Relaxed structures from a DFT study of interstitial H near the interface of monoclinic HfO2(001) on amorphous SiO2

They can include metastable forms and reference structures, such as a clean host or a free molecule. Learned potentials proposed many of the starting structures, and made any amorphous part.

A periodic cell (HHf50O178Si39, charge -1), relaxed in r2SCAN:
268
Lattice="11.4649 0 0 0.1224 11.5557 0 0 0 26.6217" pbc="T T T"
O 10.493 1.841 0.101
O 0.531 4.09 0.052
O 2.877 8.655 0.099
O 7.931 8.845 0.112
O 3.449 11.329 0.086
O 1.169 6.74 0.204
O 6.143 4.176 0.293
O 2.771 2.304 0.505
O 9.64 5.303 0.53
O 0.581 9.318 0.52
O 7.449 0.253 0.625
Hf 5.672 11.413 0.696
O 5.449 7.019 0.762
Hf 3.538 6.789 0.963
Hf 9.987 9.026 0.984
Hf 0.775 2.241 1.227
Hf 7.749 4.501 1.239
Hf 9.118 0.797 1.408
Hf 4.722 3.203 1.389
Hf 0.128 5.592 1.59
Hf 2.403 10.109 1.56
O 3.6 4.904 1.743
Hf 6.815 7.997 1.686
O 1.188 0.324 1.773
O 8.3 2.694 1.793
O 5.843 9.735 1.883
O 10.623 7.363 1.997
O 5.467 1.452 2.354
O 10.126 10.697 2.397
O 0.908 3.78 2.543
O 7.742 6.173 2.459
O 3.285 8.362 2.57
O 10.807 1.755 2.738
O 8.608 8.679 2.723
O 6.286 4.029 2.813
O 1.676 6.283 2.817
O 3.855 10.978 2.775
O 3.542 2.865 3.23
O 10.33 5.131 3.234
O 8.144 0.573 3.29
O 1.246 9.75 3.277
O 5.886 7.594 3.501
Hf 0.207 0.015 3.665
Hf 7.136 2.307 3.69
Hf 2.612 4.629 3.707
Hf 9.489 6.983 3.718
Hf 4.829 9.362 3.758
Hf 3.965 1.065 4.036
Hf 1.769 7.942 4.142
Hf 8.66 10.311 4.109
Hf 10.854 3.363 4.163
Hf 6.312 5.696 4.179
O 1.93 0.798 4.407
O 6.646 10.051 4.444
O 8.847 3.065 4.482
O 4.314 5.404 4.466
O 11.222 7.572 4.559
O 5.86 1.327 5.024
O 10.547 10.564 5.05
O 1.308 3.648 5.1
O 8.218 5.94 5.11
O 3.644 8.263 5.162
O 11.145 1.482 5.338
O 4.363 10.739 5.348
O 6.592 3.791 5.374
O 2.06 6.092 5.412
O 8.944 8.397 5.371
O 3.587 2.05 5.904
O 1.356 8.98 5.925
O 8.274 11.285 5.938
O 10.491 4.384 5.961
O 5.951 6.587 6.053
Hf 1.582 1.743 6.303
Hf 8.469 4.063 6.349
Hf 6.268 10.965 6.306
Hf 3.92 6.364 6.388
Hf 10.843 8.626 6.355
Hf 9.899 0.423 6.725
Hf 5.311 2.758 6.72
Hf 0.767 5.072 6.798
Hf 7.695 7.351 6.798
Hf 3.096 9.666 6.762
O 2.125 11.455 7.046
O 8.934 2.227 7.084
O 4.353 4.537 7.132
O 6.689 9.118 7.077
O 11.315 6.867 7.226
O 6.197 1.054 7.638
O 1.646 3.355 7.711
O 10.879 10.274 7.66
O 8.571 5.652 7.761
O 3.993 7.96 7.765
O 4.772 10.526 7.933
O 0.088 1.295 7.955
O 7.003 3.636 7.981
O 2.44 5.921 8.043
O 9.343 8.195 8.031
O 8.841 0.101 8.53
O 4.271 2.439 8.539
O 2.001 9.311 8.522
O 11.161 4.728 8.611
O 6.658 7.039 8.678
Hf 7.901 1.889 8.899
Hf 5.656 8.81 8.945
Hf 1.067 11.126 8.91
Hf 3.312 4.213 8.988
Hf 10.224 6.523 9.087
Hf 4.697 0.612 9.301
Hf 0.147 2.913 9.392
Hf 7.098 5.212 9.445
Hf 9.387 9.836 9.376
Hf 2.485 7.56 9.47
O 2.691 0.258 9.669
O 7.386 9.55 9.683
O 9.616 2.528 9.781
O 5.078 4.891 9.86
O 0.525 7.102 9.928
O 6.591 0.856 10.216
O 11.268 10.126 10.244
O 2.031 3.172 10.31
O 8.942 5.451 10.397
O 4.431 7.73 10.39
O 7.321 3.318 10.528
O 5.125 10.23 10.51
O 0.432 0.996 10.576
O 2.814 5.608 10.649
O 9.694 7.947 10.731
O 4.314 1.596 11.086
O 2.115 8.819 11.124
O 8.967 10.92 11.134
O 11.253 3.923 11.23
Hf 2.306 1.197 11.54
O 6.696 6.091 11.522
Hf 9.182 3.585 11.618
Hf 4.7 5.9 11.646
Hf 7.043 10.439 11.591
Hf 0.118 8.251 11.74
Hf 6.17 2.191 11.82
Hf 3.864 9.452 11.914
Hf 10.723 11.512 11.912
Hf 1.543 4.58 12.043
Hf 8.415 7.005 12.344
O 7.493 8.72 12.33
O 3.014 11.123 12.357
O 9.737 1.804 12.542
O 5.017 3.826 12.528
O 1.461 6.886 12.63
O 7.125 0.618 12.785
O 11.039 9.799 12.787
O 2.53 2.873 12.851
O 7.697 2.888 13.024
O 4.03 7.683 12.997
O 9.3 4.945 13.08
O 5.447 10.441 13.098
O 0.699 0.637 13.193
O 10.474 7.045 13.162
O 3.285 5.375 13.283
Si 8.43 1.408 13.595
O 4.74 1.538 13.633
Si 3.992 3.048 13.554
Si 2.74 6.871 13.612
O 0.444 4.751 13.656
H 9.107 0.048 13.788
Si 10.553 5.556 13.925
Si 5.085 0.003 14.251
O 8.069 6.926 14.341
O 1.692 9.804 14.296
Si 0.933 11.277 14.507
O 3.856 3.49 15.06
O 2.394 7.39 15.112
O 8.246 1.758 15.244
O 4.061 10.917 15.169
O 10.969 10.996 15.238
O 6.228 0.252 15.349
O 10.371 5.347 15.528
O 9.034 9.093 15.499
Si 1.671 8.775 15.562
O 1.696 0.451 15.679
Si 8.253 7.672 15.736
O 0.12 8.55 15.934
Si 10.425 9.698 16.03
Si 6.962 1.428 16.173
Si 2.993 11.101 16.344
O 6.004 2.747 16.405
O 6.802 7.899 16.397
Si 4.614 3.581 16.468
O 4.769 5.168 16.743
O 2.442 9.607 16.741
O 9.041 6.903 16.969
Si 10.243 5.829 17.058
O 3.556 2.985 17.53
O 0.166 6.508 17.543
O 3.473 0.318 17.622
O 4.598 7.722 17.632
O 10.238 10.124 17.564
O 7.23 0.817 17.665
Si 6.105 8.344 17.763
Si 4.22 6.161 17.901
O 6.319 9.933 17.858
O 2.643 6.018 18.138
O 9.993 4.68 18.225
Si 3.099 1.707 18.38
O 1.514 1.718 18.67
Si 7.037 11.132 18.677
Si 1.201 6.35 18.76
Si 10.054 10.555 19.087
O 5.01 5.67 19.226
O 6.67 7.721 19.171
O 10.762 0.355 19.364
O 8.46 10.726 19.367
O 1.27 7.709 19.615
O 3.955 1.78 19.736
Si 10.709 4.366 19.677
O 0.665 5.15 19.707
Si 0.386 1.454 19.806
O 5.947 11.44 19.834
O 11.004 2.812 19.971
Si 6.16 6.453 20.035
O 10.713 9.41 20.035
O 7.404 5.479 20.32
Si 0.714 8.905 20.517
O 1.823 10.099 20.452
Si 4.817 0.807 20.683
O 9.81 4.855 20.939
O 1.175 0.983 21.168
O 5.834 1.713 21.543
O 5.469 6.834 21.466
O 3.803 11.538 21.539
Si 8.339 5.025 21.555
Si 2.197 11.229 21.568
O 5.218 4.204 21.971
O 7.747 3.608 22.145
O 0.585 8.448 22.072
Si 6.245 3.015 22.378
Si 5.033 5.711 22.55
O 8.307 6.199 22.7
O 1.714 10.615 23.014
O 3.544 5.846 23.1
Si 0.754 9.333 23.414
O 6.003 5.832 23.841
O 6.065 2.51 23.916
O 10.776 9.811 23.943
Si 7.393 6.609 23.995
O 10.126 0.701 24.326
O 7.105 8.171 24.259
O 11.246 2.985 24.414
O 1.7 4.705 24.357
O 8.278 10.41 24.495
O 3.533 1.443 24.585
Si 3.213 5.197 24.56
O 1.343 8.416 24.606
O 10.696 5.499 24.756
Si 9.807 10.763 24.8
Si 4.806 2.449 24.907
O 4.127 3.905 24.931
Si 0.329 4.364 25.066
Si 11.093 1.61 25.203
O 8.135 6.027 25.318
Si 7.266 9.42 25.3
O 1.126 1.056 25.655
O 3.448 6.246 25.707
O 5.936 10.211 25.715
Si 9.68 6.219 25.783
Si 2.757 1.097 25.973
O 10.132 7.731 26
Si 1.378 8.226 26.204
O 5.214 1.842 26.373
O 9.974 10.767 26.416

A periodic cell (HHf50O178Si39, charge -1), relaxed in r2SCAN:
268
Lattice="11.4649 0 0 0.1224 11.5557 0 0 0 26.6217" pbc="T T T"
O 10.486 1.847 0.104
O 0.522 4.093 0.052
O 2.862 8.655 0.085
O 7.923 8.844 0.107
O 3.441 11.333 0.079
O 1.152 6.74 0.189
O 6.153 4.178 0.298
O 2.764 2.31 0.503
O 9.633 5.311 0.521
O 0.572 9.324 0.513
O 7.44 0.262 0.624
Hf 5.664 11.418 0.711
O 5.436 7.027 0.761
Hf 3.525 6.794 0.965
Hf 9.98 9.031 0.984
Hf 0.77 2.248 1.231
Hf 7.755 4.503 1.25
Hf 9.111 0.801 1.411
Hf 4.729 3.209 1.396
Hf 0.123 5.597 1.589
Hf 2.401 10.115 1.551
O 3.606 4.906 1.737
Hf 6.812 7.992 1.686
O 1.184 0.33 1.765
O 8.307 2.7 1.805
O 5.854 9.737 1.884
O 10.616 7.365 1.989
O 5.471 1.457 2.359
O 10.123 10.701 2.393
O 0.908 3.788 2.544
O 7.743 6.177 2.465
O 3.29 8.373 2.555
O 10.807 1.761 2.74
O 8.606 8.684 2.718
O 6.291 4.031 2.822
O 1.688 6.295 2.79
O 3.864 10.988 2.759
O 3.55 2.875 3.233
O 10.326 5.134 3.233
O 8.14 0.577 3.287
O 1.251 9.759 3.268
O 5.889 7.598 3.502
Hf 0.212 0.024 3.662
Hf 7.14 2.312 3.706
Hf 2.614 4.638 3.7
Hf 9.487 6.99 3.72
Hf 4.835 9.37 3.752
Hf 3.97 1.072 4.04
Hf 1.775 7.949 4.13
Hf 8.663 10.317 4.106
Hf 10.854 3.37 4.172
Hf 6.318 5.701 4.191
O 1.935 0.813 4.394
O 6.65 10.057 4.447
O 8.851 3.055 4.505
O 4.32 5.407 4.462
O 11.225 7.587 4.54
O 5.866 1.335 5.036
O 10.549 10.574 5.039
O 1.315 3.655 5.097
O 8.228 5.945 5.121
O 3.646 8.273 5.143
O 11.15 1.488 5.336
O 4.371 10.753 5.336
O 6.601 3.8 5.389
O 2.057 6.096 5.383
O 8.947 8.409 5.364
O 3.595 2.053 5.913
O 1.36 8.985 5.91
O 8.278 11.314 5.928
O 10.497 4.381 5.97
O 5.955 6.597 6.058
Hf 1.588 1.764 6.3
Hf 10.848 8.633 6.342
Hf 6.275 10.981 6.304
Hf 8.476 4.071 6.369
Hf 3.917 6.354 6.384
Hf 9.905 0.433 6.72
Hf 5.309 2.78 6.745
Hf 3.103 9.68 6.738
Hf 0.788 5.076 6.801
Hf 7.693 7.365 6.805
O 2.133 11.474 7.025
O 8.97 2.249 7.133
O 4.361 4.541 7.13
O 6.708 9.141 7.078
O 11.291 6.857 7.194
O 10.88 10.288 7.637
O 6.214 1.057 7.665
O 1.636 3.354 7.715
O 4.004 7.975 7.737
O 8.576 5.662 7.784
O 4.777 10.54 7.927
O 0.088 1.296 7.951
O 7.02 3.636 8
O 2.433 5.933 7.99
O 9.349 8.214 8.02
O 8.828 0.093 8.524
O 2.005 9.354 8.478
O 4.301 2.452 8.577
O 11.161 4.735 8.634
O 6.7 7.078 8.69
Hf 7.897 1.887 8.912
Hf 1.086 11.133 8.879
Hf 5.657 8.826 8.951
Hf 3.328 4.224 9.058
Hf 10.226 6.534 9.064
Hf 4.714 0.606 9.307
Hf 0.152 2.908 9.38
Hf 2.513 7.587 9.405
Hf 9.378 9.84 9.354
Hf 7.102 5.234 9.478
O 2.716 0.265 9.661
O 7.393 9.556 9.714
O 5.104 5.002 9.754
O 0.483 7.223 9.837
O 9.632 2.428 9.877
O 11.257 10.123 10.199
O 6.615 0.838 10.262
O 2 3.124 10.289
O 4.413 7.828 10.36
O 7.324 3.296 10.539
O 9.017 5.389 10.452
O 2.672 5.834 10.531
O 5.158 10.272 10.518
O 0.461 0.972 10.553
O 9.654 7.919 10.735
O 4.338 1.605 11.114
O 2.093 8.841 11.102
O 8.973 10.932 11.153
O 11.288 3.832 11.291
Hf 2.321 1.18 11.544
O 6.741 6.009 11.505
Hf 9.261 3.617 11.584
Hf 4.598 5.734 11.604
Hf 7.056 10.444 11.601
Hf 0.124 8.244 11.677
Hf 6.157 2.19 11.822
Hf 10.763 11.508 11.832
Hf 1.762 4.591 11.888
Hf 3.863 9.411 11.874
Hf 8.368 6.986 12.311
O 7.486 8.706 12.339
O 3.039 11.105 12.352
O 1.409 6.885 12.616
O 5.101 3.787 12.669
O 11.021 9.81 12.722
O 9.675 1.588 12.836
O 7.214 0.635 12.899
O 2.545 2.805 12.892
O 7.668 3.035 13.048
O 3.966 7.72 13.035
O 5.473 10.432 13.103
O 0.711 0.632 13.155
O 9.42 4.82 13.177
O 10.481 7.016 13.155
O 3.22 5.381 13.301
Si 4.003 2.989 13.577
Si 2.687 6.893 13.598
O 4.769 1.494 13.678
Si 8.274 1.661 13.652
O 0.548 4.73 13.761
Si 10.573 5.597 13.964
O 8.111 6.879 14.342
O 1.601 9.79 14.293
Si 5.16 11.504 14.267
Si 0.847 11.261 14.461
H 0.824 4.257 14.554
O 3.799 3.438 15.086
O 2.262 7.36 15.109
O 3.957 10.902 15.136
O 10.803 11.024 15.071
O 8.196 1.639 15.284
O 6.155 0.153 15.415
O 8.93 9.122 15.524
O 10.523 5.391 15.581
Si 1.575 8.76 15.555
O 1.557 0.394 15.703
Si 8.223 7.655 15.724
O 11.477 8.607 15.935
Si 10.328 9.767 15.985
Si 6.88 1.329 16.229
Si 2.899 11.066 16.324
O 5.964 2.676 16.415
O 6.765 7.834 16.384
Si 4.578 3.531 16.48
O 2.374 9.567 16.733
O 4.763 5.113 16.755
O 9.038 6.902 16.952
Si 10.275 5.888 17.106
O 10.205 10.312 17.49
O 3.414 0.281 17.586
O 3.522 2.948 17.551
O 0.15 6.62 17.641
O 4.573 7.676 17.634
O 7.199 0.757 17.715
Si 6.084 8.287 17.758
Si 4.202 6.113 17.903
O 6.313 9.874 17.874
O 2.619 5.963 18.113
O 10.03 4.706 18.234
Si 3.073 1.653 18.384
O 1.492 1.676 18.695
Si 7.027 11.054 18.721
Si 1.229 6.369 18.809
Si 10.061 10.559 19.062
O 4.979 5.628 19.237
O 6.662 7.658 19.154
O 8.465 10.653 19.384
O 10.732 0.352 19.46
O 3.965 1.7 19.714
Si 10.72 4.382 19.701
O 0.672 5.171 19.744
O 1.406 7.706 19.679
Si 0.377 1.453 19.852
O 10.777 9.351 19.882
O 5.946 11.357 19.885
O 11.012 2.825 19.979
Si 6.142 6.406 20.036
O 7.387 5.432 20.315
Si 0.752 8.919 20.499
O 1.826 10.144 20.461
Si 4.827 0.77 20.703
O 9.802 4.862 20.947
O 1.183 1.012 21.211
O 5.852 1.712 21.51
O 5.461 6.812 21.46
Si 8.327 5.016 21.564
Si 2.199 11.25 21.604
O 3.808 11.545 21.589
O 5.218 4.191 21.98
O 0.546 8.494 22.052
O 7.749 3.599 22.162
Si 6.246 3.002 22.38
Si 5.026 5.699 22.558
O 8.285 6.209 22.683
O 1.704 10.621 23.034
O 3.535 5.837 23.099
Si 0.73 9.345 23.417
O 5.997 5.835 23.844
O 6.053 2.478 23.906
O 10.753 9.824 23.938
Si 7.383 6.621 23.991
O 10.11 0.711 24.327
O 7.09 8.181 24.253
O 11.227 2.992 24.415
O 1.699 4.684 24.356
O 8.259 10.42 24.495
O 3.521 1.447 24.585
Si 3.208 5.191 24.563
O 1.318 8.414 24.594
O 10.7 5.51 24.751
Si 9.787 10.775 24.803
Si 4.799 2.443 24.909
O 4.14 3.907 24.92
Si 0.322 4.367 25.067
Si 11.081 1.617 25.207
O 8.138 6.037 25.301
Si 7.251 9.427 25.304
O 1.116 1.062 25.647
O 3.437 6.241 25.707
O 5.922 10.216 25.722
Si 9.68 6.23 25.776
Si 2.746 1.102 25.974
O 10.128 7.743 25.991
Si 1.362 8.228 26.197
O 5.208 1.847 26.375
O 9.961 10.773 26.416

A periodic cell (HHf50O178Si39, net moment 1 μB), relaxed in r2SCAN:
268
Lattice="11.4649 0 0 0.1224 11.5557 0 0 0 26.6217" pbc="T T T"
O 10.491 1.843 0.102
O 0.531 4.088 0.051
O 2.88 8.65 0.091
O 7.936 8.848 0.114
O 3.447 11.327 0.087
O 1.171 6.739 0.203
O 6.147 4.171 0.299
O 2.776 2.303 0.509
O 9.645 5.304 0.533
O 0.587 9.318 0.512
O 7.45 0.26 0.623
Hf 5.675 11.413 0.69
O 5.459 7.019 0.757
Hf 3.547 6.788 0.952
Hf 9.994 9.025 0.978
Hf 0.778 2.242 1.221
Hf 7.755 4.501 1.239
Hf 9.121 0.796 1.401
Hf 4.724 3.201 1.384
Hf 2.406 10.106 1.55
Hf 0.133 5.591 1.584
O 3.608 4.906 1.749
Hf 6.823 7.996 1.681
O 1.189 0.322 1.773
O 8.306 2.697 1.804
O 5.854 9.736 1.889
O 10.631 7.363 2.002
O 5.473 1.456 2.361
O 10.13 10.699 2.398
O 0.913 3.781 2.543
O 7.749 6.173 2.464
O 3.291 8.363 2.567
O 10.813 1.756 2.74
O 8.615 8.678 2.725
O 6.294 4.031 2.821
O 1.679 6.283 2.821
O 3.86 10.977 2.774
O 3.545 2.863 3.231
O 10.331 5.127 3.235
O 8.143 0.569 3.286
O 1.249 9.745 3.273
O 5.891 7.59 3.501
Hf 0.214 0.012 3.654
Hf 7.144 2.305 3.687
Hf 2.62 4.628 3.699
Hf 9.496 6.98 3.713
Hf 4.837 9.36 3.749
Hf 3.975 1.063 4.028
Hf 1.775 7.942 4.131
Hf 8.669 10.312 4.098
Hf 10.861 3.363 4.156
Hf 6.32 5.696 4.176
O 1.938 0.797 4.406
O 8.855 3.05 4.503
O 4.322 5.402 4.474
O 6.656 10.042 4.454
O 11.229 7.567 4.564
O 5.867 1.324 5.033
O 10.551 10.56 5.046
O 1.312 3.645 5.1
O 8.224 5.937 5.119
O 3.651 8.256 5.161
O 11.152 1.478 5.338
O 4.373 10.734 5.348
O 6.601 3.79 5.385
O 2.064 6.087 5.418
O 8.951 8.395 5.375
O 3.596 2.052 5.905
O 1.365 8.98 5.922
O 8.282 11.305 5.93
O 10.5 4.389 5.964
O 5.96 6.593 6.061
Hf 1.594 1.743 6.287
Hf 8.48 4.064 6.35
Hf 10.853 8.627 6.343
Hf 6.281 10.966 6.298
Hf 3.929 6.364 6.382
Hf 9.908 0.425 6.71
Hf 5.32 2.755 6.716
Hf 3.11 9.659 6.747
Hf 0.776 5.07 6.788
Hf 7.704 7.353 6.793
O 2.139 11.452 7.041
O 8.97 2.244 7.127
O 4.363 4.537 7.137
O 6.712 9.126 7.097
O 11.318 6.863 7.235
O 10.883 10.282 7.645
O 6.213 1.053 7.655
O 1.654 3.358 7.711
O 8.579 5.657 7.777
O 4.008 7.961 7.771
O 4.782 10.525 7.935
O 0.102 1.296 7.952
O 7.015 3.633 7.994
O 2.447 5.924 8.045
O 9.353 8.2 8.035
O 8.835 0.093 8.521
O 4.28 2.435 8.542
O 2.007 9.304 8.51
O 11.158 4.716 8.629
O 6.675 7.044 8.695
Hf 7.912 1.879 8.904
Hf 1.089 11.119 8.881
Hf 3.322 4.213 8.977
Hf 5.673 8.817 8.95
Hf 10.235 6.523 9.072
Hf 4.706 0.601 9.287
Hf 0.163 2.899 9.374
Hf 7.1 5.211 9.44
Hf 9.384 9.841 9.353
Hf 2.501 7.562 9.458
O 2.707 0.254 9.672
O 7.395 9.566 9.713
O 9.639 2.449 9.867
O 5.093 4.894 9.86
O 0.533 7.111 9.923
O 6.59 0.849 10.248
O 11.264 10.131 10.209
O 2.026 3.178 10.304
O 8.968 5.399 10.418
O 4.437 7.737 10.397
O 7.34 3.3 10.53
O 5.14 10.24 10.519
O 0.458 0.996 10.552
O 2.831 5.606 10.642
O 9.691 7.927 10.733
O 4.314 1.624 11.074
O 2.12 8.849 11.112
O 8.97 10.966 11.13
O 11.255 3.872 11.265
Hf 2.314 1.208 11.534
O 6.715 6.078 11.524
Hf 9.218 3.63 11.594
Hf 4.708 5.922 11.638
Hf 7.071 10.463 11.617
Hf 0.122 8.259 11.712
Hf 6.124 2.217 11.786
Hf 10.75 11.541 11.84
Hf 3.865 9.469 11.907
Hf 1.557 4.594 12.036
O 7.451 8.692 12.294
Hf 8.422 7.002 12.354
O 3.033 11.146 12.364
O 4.996 3.857 12.5
O 1.468 6.889 12.578
O 11.006 9.839 12.719
O 9.629 1.663 12.795
O 2.53 2.89 12.849
O 7.179 0.715 12.861
O 7.606 3.101 13.047
O 4.015 7.715 13.012
O 9.361 4.94 13.1
O 5.471 10.504 13.095
O 0.696 0.663 13.152
O 10.492 7.074 13.167
O 3.286 5.396 13.282
O 4.76 1.591 13.617
Si 8.237 1.727 13.643
Si 3.985 3.096 13.552
Si 2.719 6.89 13.6
H 8.474 10.273 13.624
O 0.486 4.787 13.665
Si 10.598 5.591 13.944
Si 5.03 0.045 14.245
O 8.093 6.958 14.347
O 1.603 9.827 14.272
Si 0.842 11.297 14.471
O 3.862 3.512 15.065
O 2.302 7.408 15.081
O 3.939 11.007 15.093
O 10.801 11.04 15.07
O 8.195 1.692 15.268
O 6.143 0.247 15.388
O 10.417 5.4 15.546
Si 1.605 8.801 15.543
O 8.954 9.139 15.575
O 1.543 0.426 15.712
Si 8.23 7.676 15.766
O 11.516 8.643 15.944
Si 10.357 9.791 16.016
Si 6.886 1.393 16.233
Si 2.91 11.123 16.317
O 5.987 2.743 16.428
O 6.766 7.855 16.405
Si 4.594 3.59 16.489
O 2.427 9.606 16.701
O 4.775 5.169 16.765
O 9.037 6.918 16.982
Si 10.264 5.873 17.082
O 3.527 2.985 17.531
O 10.257 10.344 17.514
O 3.434 0.33 17.573
O 0.163 6.592 17.578
O 7.208 0.793 17.699
O 4.574 7.722 17.651
Si 6.086 8.326 17.776
Si 4.208 6.159 17.921
O 6.325 9.913 17.855
O 2.629 5.998 18.118
O 10.024 4.71 18.23
Si 3.083 1.697 18.382
O 1.506 1.698 18.701
Si 7.034 11.091 18.71
Si 1.217 6.389 18.777
Si 10.07 10.597 19.084
O 4.989 5.67 19.249
O 6.66 7.709 19.179
O 8.469 10.693 19.371
O 10.738 0.388 19.478
O 1.366 7.744 19.627
O 3.981 1.743 19.707
Si 10.723 4.404 19.696
O 0.666 5.208 19.733
Si 0.391 1.482 19.863
O 10.758 9.389 19.923
O 5.946 11.388 19.866
O 11.033 2.855 19.991
Si 6.152 6.446 20.052
O 7.396 5.471 20.325
Si 0.745 8.938 20.496
O 1.823 10.159 20.458
Si 4.83 0.796 20.693
O 9.808 4.882 20.946
O 1.194 1.031 21.22
O 5.859 1.721 21.514
O 5.472 6.834 21.483
O 3.69 0.007 21.572
Si 8.337 5.03 21.564
Si 2.205 11.263 21.6
O 5.226 4.202 21.976
O 0.57 8.49 22.048
O 7.757 3.609 22.155
Si 6.255 3.013 22.375
Si 5.035 5.706 22.561
O 8.298 6.204 22.707
O 1.718 10.625 23.033
O 3.542 5.836 23.101
Si 0.753 9.341 23.411
O 6.061 2.49 23.905
O 5.999 5.827 23.857
O 10.776 9.812 23.95
Si 7.386 6.607 24.005
O 10.124 0.702 24.327
O 7.101 8.169 24.266
O 11.237 2.986 24.412
O 1.702 4.693 24.358
O 8.276 10.411 24.498
O 3.53 1.436 24.584
Si 3.214 5.185 24.559
O 1.34 8.409 24.594
O 10.699 5.501 24.757
Si 9.805 10.765 24.801
Si 4.806 2.439 24.901
O 4.133 3.896 24.934
Si 0.327 4.363 25.063
Si 11.089 1.613 25.202
O 8.134 6.027 25.328
Si 7.267 9.419 25.301
O 1.124 1.067 25.663
O 3.45 6.233 25.707
O 5.936 10.207 25.72
Si 9.682 6.219 25.783
Si 2.757 1.097 25.973
O 10.135 7.73 26.003
Si 1.381 8.223 26.193
O 5.215 1.836 26.371
O 9.973 10.77 26.42
